Relaxed crystal structures

Y4ThN5 (I4/mmm), relaxed in r2SCAN:
{"group": "I4/mmm", "cell": {"a": 3.514, "c": 24.753}, "sites": [["Y", "4e", 0, 0, 0.2018], ["Y", "4e", 0, 0, 0.3945], ["Th", "2a", 0, 0, 0], ["N", "2b", 0, 0, 0.5], ["N", "4e", 0, 0, 0.1011], ["N", "4e", 0, 0, 0.2996]]}
